Relaxed point defects in Ta3W (Fm-3m)

Each is one defect in a periodic cell, named by the atoms that it adds and removes. Nearby atoms may have rearranged, and its site needn't be the most stable one. Unless it was free, the lattice is the bulk crystal's, which may come from another functional.

One interstitial H atom (HTa24W8), relaxed in r2SCAN with the lattice free:
33
Lattice="-6.5342 -0.0033 6.5338 -6.5309 6.5378 0 -6.5342 -0.0033 -6.5338" pbc="T T T"
Ta -8.168 1.635 -4.893
Ta -11.436 4.911 -4.894
Ta -9.796 0.004 -3.261
W -6.536 0.008 -3.261
Ta -3.31 0.033 -3.261
Ta -13.067 3.28 -3.261
W -9.804 3.262 -3.261
Ta -11.423 1.645 -1.627
Ta -8.168 1.635 -1.629
Ta -4.906 1.648 -1.622
Ta -14.701 4.91 -1.632
Ta -11.436 4.911 -1.628
Ta -8.165 4.879 -1.579
Ta -13.068 0.004 0.008
W -9.798 0.003 -0.001
Ta -6.534 0.008 0.003
W -3.264 0.007 0.013
W -13.067 3.272 -0.003
Ta -9.805 3.269 0.014
W -6.533 3.275 0.014
Ta -11.44 1.644 1.634
Ta -4.889 1.648 1.639
Ta -8.164 1.656 1.632
Ta -14.699 4.876 1.591
Ta -11.424 4.913 1.639
Ta -8.167 4.914 1.643
W -6.47 0.042 3.273
Ta -13.061 3.265 3.273
W -9.797 3.283 3.273
H -14.652 5.78 3.273
Ta -8.164 1.656 4.914
Ta -11.424 4.913 4.906
Ta -9.805 3.269 6.531

Cu in place of one Ta atom (CuTa47W16), relaxed in r2SCAN:
64
Lattice="-6.5263 6.5263 -6.5263 6.5263 6.5263 -6.5263 6.5263 -6.5263 -6.5263" pbc="T T T"
Ta 4.896 4.896 -14.694
Ta 3.262 3.262 -13.053
W 6.526 3.263 -13.053
W 3.263 6.526 -13.053
Ta 1.623 1.623 -11.43
Ta 4.885 1.63 -11.422
Ta 8.167 1.63 -11.422
Ta 1.63 4.885 -11.422
Ta 4.896 4.896 -11.411
Ta 1.63 8.167 -11.422
W 0 0 -9.796
Ta 3.262 0 -9.791
W 6.526 0 -9.789
Ta 9.791 0 -9.791
Ta 0 3.262 -9.791
W 3.263 3.263 -9.789
Ta 6.526 3.265 -9.788
W 0 6.526 -9.789
Ta 3.265 6.526 -9.788
Ta 0 9.791 -9.791
Ta 1.63 -1.63 -8.167
Ta 4.896 -1.641 -8.157
Ta 8.157 -1.641 -8.157
Ta -1.63 1.63 -8.167
Ta 1.63 1.63 -8.167
Ta 4.896 1.641 -8.157
Ta 8.157 1.641 -8.157
Ta -1.641 4.896 -8.157
Ta 1.641 4.896 -8.157
Ta -1.641 8.157 -8.157
Ta 1.641 8.157 -8.157
Ta 4.904 4.904 -8.149
Ta 3.265 -3.265 -6.526
W 6.526 -3.27 -6.526
Ta 0 0 -6.526
W 3.263 0 -6.526
Ta 6.526 0 -6.526
Ta -3.265 3.265 -6.526
W 0 3.263 -6.526
Ta 3.265 3.265 -6.526
W 6.526 3.27 -6.526
W -3.27 6.526 -6.526
Ta 0 6.526 -6.526
W 3.27 6.526 -6.526
Ta 4.904 -4.904 -4.904
Ta 1.63 -1.63 -4.885
Ta 4.896 -1.641 -4.896
Ta -1.63 1.63 -4.885
Ta 1.63 1.63 -4.885
Ta 4.896 1.641 -4.896
Ta -4.904 4.904 -4.904
Ta -1.641 4.896 -4.896
Ta 1.641 4.896 -4.896
Ta 4.904 4.904 -4.904
W 3.263 -3.263 -3.263
W 0 0 -3.257
Ta 3.262 0 -3.262
W -3.263 3.263 -3.263
Ta 0 3.262 -3.262
W 3.263 3.263 -3.263
Ta 1.623 -1.623 -1.623
Ta -1.623 1.623 -1.623
Ta 1.623 1.623 -1.623
Cu 0 0 0

Cu in place of one W atom (CuTa48W15), relaxed in r2SCAN:
64
Lattice="-6.5263 6.5263 -6.5263 6.5263 6.5263 -6.5263 6.5263 -6.5263 -6.5263" pbc="T T T"
Ta 1.634 1.634 -14.679
Ta 4.892 1.634 -14.679
Ta 1.634 4.892 -14.679
Ta 4.892 4.892 -14.679
W 6.526 3.263 -13.052
W 3.263 6.526 -13.052
Ta 3.263 3.263 -13.05
Ta 1.634 -1.626 -11.418
Ta 4.892 -1.626 -11.418
Ta -1.626 1.634 -11.418
Ta 1.625 1.625 -11.428
Ta 4.901 1.625 -11.428
Ta 8.153 1.634 -11.418
Ta -1.626 4.892 -11.418
Ta 1.625 4.901 -11.428
Ta 4.901 4.901 -11.428
Ta 8.153 4.892 -11.418
Ta 1.634 8.153 -11.418
Ta 4.892 8.153 -11.418
W 0 0 -9.789
Ta 3.263 0.003 -9.789
W 6.526 0 -9.789
Ta 9.789 0 -9.789
Ta 0.003 3.263 -9.789
Cu 3.263 3.263 -9.789
Ta 6.523 3.263 -9.789
W 0 6.526 -9.789
Ta 3.263 6.523 -9.789
Ta 0 9.789 -9.789
Ta 1.634 -1.626 -8.16
Ta 4.892 -1.626 -8.16
Ta -1.626 1.634 -8.16
Ta 1.625 1.625 -8.151
Ta 4.901 1.625 -8.151
Ta 8.153 1.634 -8.16
Ta -1.626 4.892 -8.16
Ta 1.625 4.901 -8.151
Ta 4.901 4.901 -8.151
Ta 8.153 4.892 -8.16
Ta 1.634 8.153 -8.16
Ta 4.892 8.153 -8.16
Ta 3.263 -3.263 -6.526
W 6.526 -3.263 -6.526
Ta 0 0 -6.526
W 3.263 0 -6.526
Ta 6.526 0 -6.526
Ta -3.263 3.263 -6.526
W 0 3.263 -6.526
Ta 3.263 3.263 -6.529
W 6.526 3.263 -6.526
W -3.263 6.526 -6.526
Ta 0 6.526 -6.526
W 3.263 6.526 -6.526
Ta 1.634 1.634 -4.9
Ta 4.892 1.634 -4.9
Ta 1.634 4.892 -4.9
Ta 4.892 4.892 -4.9
W 3.263 -3.263 -3.263
W 0 0 -3.263
Ta 3.263 0 -3.263
W -3.263 3.263 -3.263
Ta 0 3.263 -3.263
W 3.263 3.263 -3.263
Ta 0 0 0

Pt in place of one Ta atom (PtTa47W16), relaxed in r2SCAN:
64
Lattice="-6.5263 6.5263 -6.5263 6.5263 6.5263 -6.5263 6.5263 -6.5263 -6.5263" pbc="T T T"
Ta 4.898 4.898 -14.692
Ta 3.263 3.263 -13.053
W 6.526 3.263 -13.053
W 3.263 6.526 -13.053
Ta 1.636 1.636 -11.417
Ta 4.887 1.628 -11.425
Ta 8.166 1.628 -11.425
Ta 1.628 4.887 -11.425
Ta 4.898 4.898 -11.413
Ta 1.628 8.166 -11.425
W 0 0 -9.793
Ta 3.263 0 -9.79
W 6.526 0 -9.789
Ta 9.79 0 -9.79
Ta 0 3.263 -9.79
W 3.263 3.263 -9.789
Ta 6.526 3.263 -9.789
W 0 6.526 -9.789
Ta 3.263 6.526 -9.789
Ta 0 9.79 -9.79
Ta 1.628 -1.628 -8.166
Ta 4.898 -1.64 -8.154
Ta 8.154 -1.64 -8.154
Ta -1.628 1.628 -8.166
Ta 1.628 1.628 -8.166
Ta 4.898 1.64 -8.154
Ta 8.154 1.64 -8.154
Ta -1.64 4.898 -8.154
Ta 1.64 4.898 -8.154
Ta 4.89 4.89 -8.162
Ta -1.64 8.154 -8.154
Ta 1.64 8.154 -8.154
Ta 3.263 -3.263 -6.526
W 6.526 -3.267 -6.526
Ta 0 0 -6.526
W 3.263 0 -6.526
Ta 6.526 0 -6.526
Ta -3.263 3.263 -6.526
W 0 3.263 -6.526
Ta 3.263 3.263 -6.526
W 6.526 3.267 -6.526
W -3.267 6.526 -6.526
Ta 0 6.526 -6.526
W 3.267 6.526 -6.526
Ta 4.89 -4.89 -4.89
Ta 1.628 -1.628 -4.887
Ta 4.898 -1.64 -4.898
Ta -1.628 1.628 -4.887
Ta 1.628 1.628 -4.887
Ta 4.898 1.64 -4.898
Ta -4.89 4.89 -4.89
Ta -1.64 4.898 -4.898
Ta 1.64 4.898 -4.898
Ta 4.89 4.89 -4.89
W 3.263 -3.263 -3.263
W 0 0 -3.259
Ta 3.263 0 -3.263
W -3.263 3.263 -3.263
Ta 0 3.263 -3.263
W 3.263 3.263 -3.263
Ta 1.636 -1.636 -1.636
Ta -1.636 1.636 -1.636
Ta 1.636 1.636 -1.636
Pt 0 0 0

Pt in place of one W atom (PtTa48W15), relaxed in r2SCAN:
64
Lattice="-6.5263 6.5263 -6.5263 6.5263 6.5263 -6.5263 6.5263 -6.5263 -6.5263" pbc="T T T"
W 3.267 3.265 -16.314
Ta 6.53 3.265 -16.314
Ta 3.267 6.528 -16.314
Ta 1.638 1.637 -14.68
Ta 4.896 1.636 -14.68
Ta 1.638 4.894 -14.68
Ta 4.896 4.894 -14.68
Ta 0.005 0.003 -13.05
Ta 6.53 0.002 -13.051
Ta 3.268 3.266 -13.058
Ta 0.004 6.528 -13.051
W 3.267 0.004 -13.049
W 0.006 3.265 -13.049
W 6.528 3.265 -13.049
W 3.267 6.526 -13.049
Ta 1.638 -1.627 -11.417
Ta 4.896 -1.627 -11.417
Ta -1.625 1.637 -11.417
Ta 1.625 1.623 -11.43
Ta 4.91 1.623 -11.43
Ta 8.159 1.636 -11.417
Ta -1.625 4.894 -11.417
Ta 1.625 4.908 -11.43
Ta 4.91 4.908 -11.431
Ta 1.638 8.157 -11.417
W 3.267 -3.261 -9.788
Ta 6.53 -3.261 -9.788
W 0.006 0.004 -9.788
Ta 3.268 -0.005 -9.788
W 6.528 0.004 -9.788
W -3.26 3.265 -9.788
Ta -0.004 3.266 -9.788
Pt 3.268 3.266 -9.788
Ta 6.538 3.266 -9.788
Ta -3.26 6.529 -9.788
W 0.006 6.527 -9.788
Ta 3.268 6.535 -9.788
Ta 1.638 -1.627 -8.159
Ta 4.896 -1.627 -8.159
Ta -1.625 1.636 -8.159
Ta 8.159 1.636 -8.159
Ta -1.625 4.894 -8.159
Ta 1.638 8.157 -8.159
Ta 1.625 1.623 -8.146
Ta 4.91 1.623 -8.145
Ta 1.624 4.908 -8.146
Ta 4.91 4.908 -8.145
Ta 3.267 -3.261 -6.525
Ta 0.004 0.003 -6.526
W 3.267 0.004 -6.527
Ta -3.26 3.265 -6.525
W 0.006 3.265 -6.527
Ta 3.268 3.266 -6.518
W 6.528 3.265 -6.527
W 3.267 6.526 -6.527
Ta 1.633 -1.632 -4.891
Ta -1.63 1.631 -4.891
Ta 1.638 1.637 -4.896
Ta 4.896 1.636 -4.896
Ta 1.638 4.894 -4.896
Ta 4.896 4.894 -4.896
W 0.002 0 -3.262
Ta 1.633 -1.632 -1.633
Ta -1.63 1.631 -1.633

La in place of one Ta atom (LaTa47W16), relaxed in r2SCAN:
64
Lattice="-6.5263 6.5263 -6.5263 6.5263 6.5263 -6.5263 6.5263 -6.5263 -6.5263" pbc="T T T"
Ta 4.862 4.86 -17.909
W 3.267 3.265 -16.314
Ta 6.53 3.264 -16.313
Ta 3.266 6.528 -16.313
Ta 4.911 1.636 -14.685
Ta 8.149 1.636 -14.685
Ta 1.672 1.671 -14.719
Ta 1.638 4.91 -14.685
Ta 4.896 4.894 -14.67
Ta 1.638 8.147 -14.685
La 0.004 0.003 -13.052
W 3.317 0.002 -13.051
Ta 6.53 0.002 -13.051
W 9.744 0.002 -13.051
W 0.004 3.315 -13.051
Ta 3.268 3.266 -13.051
W 6.53 3.265 -13.051
Ta 0.004 6.529 -13.051
W 3.267 6.528 -13.051
W 0.004 9.742 -13.051
Ta 1.672 -1.666 -11.383
Ta 4.911 -1.632 -11.417
Ta 8.149 -1.632 -11.417
Ta 4.911 1.636 -11.417
Ta 8.149 1.636 -11.417
Ta -1.664 1.671 -11.383
Ta 1.672 1.67 -11.383
Ta -1.63 4.91 -11.417
Ta 1.638 4.91 -11.417
Ta 4.896 4.894 -11.432
Ta -1.63 8.147 -11.417
Ta 1.638 8.147 -11.417
W 3.267 -3.261 -9.788
Ta 6.53 -3.26 -9.789
Ta 3.268 0.002 -9.787
W 6.53 0.002 -9.788
W -3.259 3.265 -9.788
Ta 0.004 3.266 -9.787
W 3.267 3.265 -9.788
Ta 6.53 3.264 -9.789
Ta -3.258 6.528 -9.789
W 0.004 6.528 -9.788
Ta 3.266 6.528 -9.789
W 0.004 0.002 -9.738
Ta 4.862 -4.856 -8.193
Ta 4.896 -1.617 -8.159
Ta 4.896 1.621 -8.159
Ta -4.854 4.86 -8.193
Ta -1.615 4.894 -8.159
Ta 1.623 4.894 -8.159
Ta 4.862 4.86 -8.193
Ta 1.638 -1.632 -8.144
Ta -1.63 1.636 -8.144
Ta 1.638 1.636 -8.144
Ta 3.266 -3.26 -6.525
Ta 0.004 0.002 -6.525
W 3.267 0.002 -6.525
Ta -3.258 3.264 -6.525
W 0.004 3.265 -6.525
Ta 3.266 3.264 -6.525
Ta 1.638 -1.632 -4.906
Ta -1.63 1.636 -4.906
Ta 1.638 1.636 -4.906
W 0.004 0.002 -3.312

La in place of one W atom (LaTa48W15), relaxed in r2SCAN:
64
Lattice="-6.5263 6.5263 -6.5263 6.5263 6.5263 -6.5263 6.5263 -6.5263 -6.5263" pbc="T T T"
Ta 4.896 4.896 -17.931
W 6.515 6.515 -16.316
Ta 8.156 1.648 -14.683
Ta 4.896 4.896 -14.7
Ta 8.156 4.879 -14.683
Ta 1.648 8.156 -14.683
Ta 4.879 8.156 -14.683
Ta 3.263 3.263 -13.074
W 6.537 3.263 -13.064
W 3.263 6.537 -13.064
W 9.789 0.011 -13.041
W 0.011 9.789 -13.041
Ta 1.572 1.572 -11.481
Ta 4.955 1.572 -11.481
Ta 1.572 4.955 -11.481
Ta 4.955 4.955 -11.481
Ta 8.156 -1.63 -11.405
Ta 8.174 1.63 -11.422
Ta 11.405 1.63 -11.422
Ta -1.63 8.156 -11.405
Ta 1.63 8.174 -11.422
Ta 1.63 11.405 -11.422
Ta 3.263 -0.022 -9.789
W 6.537 -0.011 -9.789
Ta 9.789 0 -9.789
Ta -0.022 3.263 -9.789
La 3.263 3.263 -9.789
Ta 6.548 3.263 -9.789
W -0.011 6.537 -9.789
Ta 3.263 6.548 -9.789
Ta 0 9.789 -9.789
Ta 4.896 -4.879 -8.156
Ta 4.896 -1.648 -8.156
Ta 8.156 -1.63 -8.174
Ta -4.879 4.896 -8.156
Ta -1.648 4.896 -8.156
Ta -1.63 8.156 -8.174
Ta 1.572 1.572 -8.098
Ta 4.955 1.572 -8.098
Ta 1.572 4.955 -8.098
Ta 4.955 4.955 -8.098
Ta 3.263 -3.263 -6.526
W 6.515 -3.263 -6.537
Ta 0 0 -6.526
W 3.263 -0.011 -6.515
Ta 6.526 0 -6.526
Ta -3.263 3.263 -6.526
W -0.011 3.263 -6.515
Ta 3.263 3.263 -6.504
W -3.263 6.515 -6.537
Ta 0 6.526 -6.526
Ta 1.648 -1.63 -4.896
Ta 4.879 -1.63 -4.896
Ta -1.63 1.648 -4.896
Ta 1.63 1.63 -4.879
Ta -1.63 4.879 -4.896
W 3.263 -3.263 -3.263
W 0.011 0.011 -3.263
Ta 3.263 0 -3.263
W -3.263 3.263 -3.263
Ta 0 3.263 -3.263
W 3.263 3.263 -3.263
Ta 1.63 1.63 -1.648
Ta 0 0 0

Sn in place of one Ta atom (SnTa47W16), relaxed in r2SCAN:
64
Lattice="-6.5263 6.5263 -6.5263 6.5263 6.5263 -6.5263 6.5263 -6.5263 -6.5263" pbc="T T T"
Ta 4.866 4.864 -17.913
W 3.267 3.265 -16.314
Ta 6.531 3.257 -16.306
Ta 3.258 6.529 -16.305
Ta 4.896 1.63 -14.679
Ta 8.164 1.63 -14.679
Ta 1.669 1.667 -14.716
Ta 1.632 4.895 -14.679
Ta 4.902 4.901 -14.685
Ta 1.632 8.162 -14.679
Sn 0.005 0.003 -13.051
W 3.263 0.002 -13.051
Ta 6.531 0.002 -13.051
W 9.798 0.002 -13.051
W 0.004 3.261 -13.051
Ta 3.276 3.274 -13.051
W 6.53 3.265 -13.051
Ta 0.003 6.529 -13.051
W 3.267 6.528 -13.051
W 0.004 9.796 -13.051
Ta 1.668 -1.663 -11.387
Ta 4.896 -1.626 -11.423
Ta 8.164 -1.626 -11.423
Ta 4.896 1.63 -11.423
Ta 8.164 1.63 -11.423
Ta -1.661 1.667 -11.387
Ta 1.669 1.667 -11.386
Ta -1.624 4.895 -11.423
Ta 1.632 4.895 -11.423
Ta 4.902 4.9 -11.418
Ta -1.624 8.162 -11.423
Ta 1.632 8.163 -11.423
W 3.267 -3.261 -9.788
Ta 6.531 -3.252 -9.797
W 0.004 0.002 -9.792
Ta 3.276 0.003 -9.779
W 6.53 0.002 -9.788
W -3.259 3.265 -9.788
Ta 0.005 3.274 -9.78
W 3.267 3.265 -9.788
Ta 6.531 3.256 -9.797
Ta -3.25 6.529 -9.797
W 0.004 6.528 -9.788
Ta 3.258 6.529 -9.797
Ta 4.865 -4.86 -8.189
Ta 1.632 -1.626 -8.159
Ta 4.902 -1.631 -8.153
Ta -1.624 1.63 -8.158
Ta 1.632 1.63 -8.159
Ta 4.902 1.636 -8.153
Ta -4.858 4.864 -8.189
Ta -1.63 4.901 -8.153
Ta 1.637 4.901 -8.153
Ta 4.866 4.864 -8.189
Ta 3.258 -3.252 -6.525
Ta 0.004 0.002 -6.525
W 3.267 0.002 -6.525
Ta -3.25 3.256 -6.525
W 0.004 3.266 -6.525
Ta 3.257 3.256 -6.525
Ta 1.632 -1.626 -4.891
Ta -1.624 1.63 -4.891
Ta 1.632 1.63 -4.891
W 0.004 0.002 -3.258

Sn in place of one W atom (SnTa48W15), relaxed in r2SCAN:
64
Lattice="-6.5263 6.5263 -6.5263 6.5263 6.5263 -6.5263 6.5263 -6.5263 -6.5263" pbc="T T T"
W 6.513 6.513 -16.316
Ta 4.89 4.89 -14.689
W 6.54 3.263 -13.066
W 3.263 6.54 -13.066
W 9.789 0.014 -13.039
Ta 3.263 3.263 -13.04
W 0.014 9.789 -13.039
Ta 1.574 1.574 -11.478
Ta 4.952 1.574 -11.478
Ta 1.574 4.952 -11.478
Ta 4.952 4.952 -11.478
Ta 8.163 1.636 -11.416
Ta 1.636 8.163 -11.416
Ta 3.263 0.013 -9.789
W 6.54 -0.014 -9.789
Ta 9.789 0 -9.789
Ta 0.013 3.263 -9.789
Sn 3.263 3.263 -9.789
Ta 6.514 3.263 -9.789
W -0.014 6.54 -9.789
Ta 3.263 6.514 -9.789
Ta 0 9.789 -9.789
Ta 1.636 -1.637 -8.162
Ta 4.89 -1.637 -8.162
Ta 8.162 -1.636 -8.163
Ta -1.637 1.636 -8.162
Ta 8.163 1.636 -8.162
Ta -1.637 4.89 -8.162
Ta -1.636 8.162 -8.163
Ta 1.636 8.163 -8.162
Ta 1.574 1.574 -8.101
Ta 4.952 1.574 -8.101
Ta 1.574 4.952 -8.101
Ta 4.952 4.952 -8.101
Ta 3.263 -3.263 -6.526
W 6.513 -3.263 -6.54
Ta 0 0 -6.526
W 3.263 -0.014 -6.513
Ta 6.526 0 -6.526
Ta -3.263 3.263 -6.526
W -0.014 3.263 -6.513
Ta 3.263 3.263 -6.539
W -3.263 6.513 -6.54
Ta 0 6.526 -6.526
Ta 4.89 -4.89 -4.89
Ta 1.637 -1.636 -4.89
Ta 4.89 -1.636 -4.89
Ta -1.636 1.637 -4.89
Ta 1.636 1.636 -4.89
Ta 4.89 1.636 -4.89
Ta -4.89 4.89 -4.89
Ta -1.636 4.89 -4.89
Ta 1.636 4.89 -4.89
Ta 4.89 4.89 -4.89
W 3.263 -3.263 -3.263
W 0.014 0.014 -3.263
Ta 3.263 0 -3.263
W -3.263 3.263 -3.263
Ta 0 3.263 -3.263
W 3.263 3.263 -3.263
Ta 1.637 -1.636 -1.636
Ta -1.636 1.637 -1.636
Ta 1.636 1.636 -1.637
Ta 0 0 0

Mg in place of one Ta atom (MgTa47W16), relaxed in r2SCAN:
64
Lattice="-6.5263 6.5263 -6.5263 6.5263 6.5263 -6.5263 6.5263 -6.5263 -6.5263" pbc="T T T"
Ta 4.896 4.896 -14.687
Ta 3.269 3.269 -13.053
W 6.526 3.263 -13.053
W 3.263 6.526 -13.053
Ta 1.644 1.644 -11.409
Ta 4.892 1.63 -11.422
Ta 8.161 1.63 -11.422
Ta 1.63 4.892 -11.422
Ta 4.896 4.896 -11.418
Ta 1.63 8.161 -11.422
W 0 0 -9.794
Ta 3.269 0 -9.784
W 6.526 0 -9.789
Ta 9.784 0 -9.784
Ta 0 3.269 -9.784
W 3.263 3.263 -9.789
Ta 6.526 3.257 -9.795
W 0 6.526 -9.789
Ta 3.257 6.526 -9.795
Ta 0 9.784 -9.784
Ta 1.63 -1.63 -8.161
Ta 4.896 -1.635 -8.157
Ta 8.157 -1.635 -8.157
Ta -1.63 1.63 -8.161
Ta 1.63 1.63 -8.161
Ta 4.896 1.635 -8.157
Ta 8.157 1.635 -8.157
Ta -1.635 4.896 -8.157
Ta 1.635 4.896 -8.157
Ta 4.883 4.883 -8.17
Ta -1.635 8.157 -8.157
Ta 1.635 8.157 -8.157
Ta 3.257 -3.257 -6.526
W 6.526 -3.268 -6.526
Ta 0 0 -6.526
W 3.263 0 -6.526
Ta 6.526 0 -6.526
Ta -3.257 3.257 -6.526
W 0 3.263 -6.526
Ta 3.257 3.257 -6.526
W 6.526 3.268 -6.526
W -3.268 6.526 -6.526
Ta 0 6.526 -6.526
W 3.268 6.526 -6.526
Ta 4.883 -4.883 -4.883
Ta 1.63 -1.63 -4.892
Ta 4.896 -1.635 -4.896
Ta -1.63 1.63 -4.892
Ta 1.63 1.63 -4.892
Ta 4.896 1.635 -4.896
Ta -4.883 4.883 -4.883
Ta -1.635 4.896 -4.896
Ta 1.635 4.896 -4.896
Ta 4.883 4.883 -4.883
W 3.263 -3.263 -3.263
W 0 0 -3.259
Ta 3.269 0 -3.269
W -3.263 3.263 -3.263
Ta 0 3.269 -3.269
W 3.263 3.263 -3.263
Ta 1.644 -1.644 -1.644
Ta -1.644 1.644 -1.644
Ta 1.644 1.644 -1.644
Mg 0 0 0

Mg in place of one W atom (MgTa48W15), relaxed in r2SCAN:
64
Lattice="-6.5263 6.5263 -6.5263 6.5263 6.5263 -6.5263 6.5263 -6.5263 -6.5263" pbc="T T T"
W 6.515 6.515 -16.316
Ta 4.891 4.891 -14.689
W 6.538 3.263 -13.064
W 3.263 6.538 -13.064
W 9.789 0.011 -13.041
Ta 3.263 3.263 -13.042
W 0.011 9.789 -13.041
Ta 1.582 1.582 -11.47
Ta 4.944 1.582 -11.47
Ta 1.582 4.944 -11.47
Ta 4.944 4.944 -11.47
Ta 8.163 1.636 -11.417
Ta 1.636 8.163 -11.417
Ta 3.263 0.011 -9.789
W 6.538 -0.011 -9.789
Ta 9.789 0 -9.789
Ta 0.011 3.263 -9.789
Mg 3.263 3.263 -9.789
Ta 6.516 3.263 -9.789
W -0.011 6.538 -9.789
Ta 3.263 6.516 -9.789
Ta 0 9.789 -9.789
Ta 1.636 -1.636 -8.162
Ta 4.891 -1.636 -8.162
Ta 8.162 -1.636 -8.163
Ta -1.636 1.636 -8.162
Ta 8.163 1.636 -8.162
Ta -1.636 4.891 -8.162
Ta -1.636 8.162 -8.163
Ta 1.636 8.163 -8.162
Ta 1.582 1.582 -8.109
Ta 4.944 1.582 -8.109
Ta 1.582 4.944 -8.109
Ta 4.944 4.944 -8.109
Ta 3.263 -3.263 -6.526
W 6.515 -3.263 -6.538
Ta 0 0 -6.526
W 3.263 -0.011 -6.515
Ta 6.526 0 -6.526
Ta -3.263 3.263 -6.526
W -0.011 3.263 -6.515
Ta 3.263 3.263 -6.537
W -3.263 6.515 -6.538
Ta 0 6.526 -6.526
Ta 4.89 -4.891 -4.891
Ta 1.636 -1.636 -4.891
Ta 4.89 -1.636 -4.891
Ta -1.636 1.636 -4.891
Ta 1.636 1.636 -4.89
Ta 4.891 1.636 -4.89
Ta -4.891 4.89 -4.891
Ta -1.636 4.89 -4.891
Ta 1.636 4.891 -4.89
Ta 4.891 4.891 -4.89
W 3.263 -3.263 -3.263
W 0.011 0.011 -3.263
Ta 3.263 0 -3.263
W -3.263 3.263 -3.263
Ta 0 3.263 -3.263
W 3.263 3.263 -3.263
Ta 1.636 -1.636 -1.636
Ta -1.636 1.636 -1.636
Ta 1.636 1.636 -1.636
Ta 0 0 0

Au in place of one Ta atom (AuTa47W16), relaxed in r2SCAN:
64
Lattice="-6.5263 6.5263 -6.5263 6.5263 6.5263 -6.5263 6.5263 -6.5263 -6.5263" pbc="T T T"
Ta 4.875 4.873 -17.922
W 3.267 3.265 -16.314
Ta 6.53 3.263 -16.312
Ta 3.265 6.529 -16.312
Ta 4.892 1.629 -14.678
Ta 8.168 1.629 -14.678
Ta 1.659 1.657 -14.706
Ta 1.631 4.89 -14.678
Ta 4.903 4.901 -14.689
Ta 1.631 8.166 -14.678
Au 0.004 0.002 -13.051
W 3.262 0.002 -13.051
Ta 6.53 0.002 -13.051
W 9.798 0.002 -13.051
W 0.004 3.261 -13.051
Ta 3.27 3.268 -13.051
W 6.53 3.265 -13.051
Ta 0.004 6.528 -13.051
W 3.267 6.529 -13.051
W 0.004 9.796 -13.051
Ta 1.659 -1.653 -11.396
Ta 4.892 -1.625 -11.424
Ta 8.168 -1.625 -11.424
Ta 4.892 1.629 -11.424
Ta 8.168 1.629 -11.424
Ta -1.651 1.657 -11.396
Ta 1.659 1.657 -11.396
Ta -1.623 4.891 -11.424
Ta 1.631 4.89 -11.424
Ta 4.903 4.901 -11.413
Ta -1.623 8.166 -11.424
Ta 1.631 8.166 -11.424
W 3.267 -3.261 -9.788
Ta 6.53 -3.259 -9.79
W 0.004 0.002 -9.793
Ta 3.27 0.002 -9.786
W 6.53 0.002 -9.788
W -3.259 3.265 -9.788
Ta 0.004 3.268 -9.786
W 3.267 3.265 -9.788
Ta 6.53 3.263 -9.79
Ta -3.257 6.528 -9.79
W 0.004 6.529 -9.788
Ta 3.265 6.529 -9.79
Ta 4.875 -4.869 -8.18
Ta 1.631 -1.625 -8.163
Ta 4.903 -1.636 -8.152
Ta -1.623 1.629 -8.163
Ta 1.631 1.629 -8.163
Ta 4.903 1.64 -8.152
Ta -4.867 4.873 -8.18
Ta -1.634 4.901 -8.152
Ta 1.642 4.902 -8.152
Ta 4.875 4.873 -8.18
Ta 3.265 -3.258 -6.525
Ta 0.004 0.002 -6.525
W 3.267 0.002 -6.525
Ta -3.257 3.263 -6.525
W 0.004 3.265 -6.525
Ta 3.265 3.263 -6.525
Ta 1.631 -1.625 -4.887
Ta -1.623 1.629 -4.887
Ta 1.631 1.629 -4.887
W 0.004 0.002 -3.257

Au in place of one W atom (AuTa48W15), relaxed in r2SCAN:
64
Lattice="-6.5263 6.5263 -6.5263 6.5263 6.5263 -6.5263 6.5263 -6.5263 -6.5263" pbc="T T T"
W 3.266 3.265 -16.314
Ta 6.53 3.265 -16.314
Ta 3.267 6.529 -16.314
Ta 1.639 1.637 -14.683
Ta 4.895 1.637 -14.682
Ta 1.639 4.894 -14.682
Ta 4.895 4.894 -14.682
Ta 1.635 8.164 -14.686
Ta 0.004 0.002 -13.051
Ta 6.53 0.002 -13.051
Ta 3.267 3.265 -13.058
W 6.532 3.265 -13.053
Ta 0.004 6.529 -13.051
W 3.267 6.531 -13.053
W 9.794 0.004 -13.049
W 0.005 9.792 -13.05
Ta 1.639 -1.629 -11.416
Ta 4.895 -1.629 -11.416
Ta -1.627 1.637 -11.416
Ta 1.606 1.605 -11.449
Ta 4.928 1.605 -11.449
Ta 8.162 1.637 -11.416
Ta -1.627 4.894 -11.416
Ta 1.606 4.926 -11.449
Ta 4.928 4.926 -11.449
Ta -1.631 8.163 -11.42
Ta 1.639 8.16 -11.416
Ta -1.631 11.42 -11.42
W 3.266 -3.261 -9.788
Ta 6.53 -3.261 -9.788
W 0.002 0 -9.788
Ta 3.267 -0.004 -9.788
W 6.532 0.001 -9.788
W -3.26 3.265 -9.788
Ta -0.002 3.265 -9.788
Au 3.268 3.266 -9.788
Ta 6.537 3.265 -9.788
Ta -3.259 6.528 -9.788
W 0.002 6.531 -9.788
Ta 3.267 6.535 -9.788
Ta 1.639 -1.629 -8.16
Ta 4.895 -1.629 -8.16
Ta -1.627 1.637 -8.16
Ta -4.891 4.893 -8.16
Ta -1.627 4.894 -8.16
Ta 1.639 8.16 -8.16
Ta 1.606 1.605 -8.127
Ta 4.928 1.605 -8.127
Ta 1.606 4.926 -8.127
Ta 4.928 4.926 -8.127
Ta 3.267 -3.261 -6.525
W 6.528 -3.261 -6.527
Ta 0.004 0.002 -6.525
W 3.267 0 -6.523
Ta -3.259 3.265 -6.525
W 0.002 3.265 -6.523
Ta 3.267 3.265 -6.518
W -3.259 6.526 -6.527
Ta 1.635 -1.633 -4.89
Ta -1.631 1.633 -4.89
Ta 1.639 1.637 -4.893
Ta 1.639 4.894 -4.894
W 0.005 0.004 -3.262
Ta -1.631 1.633 -1.634
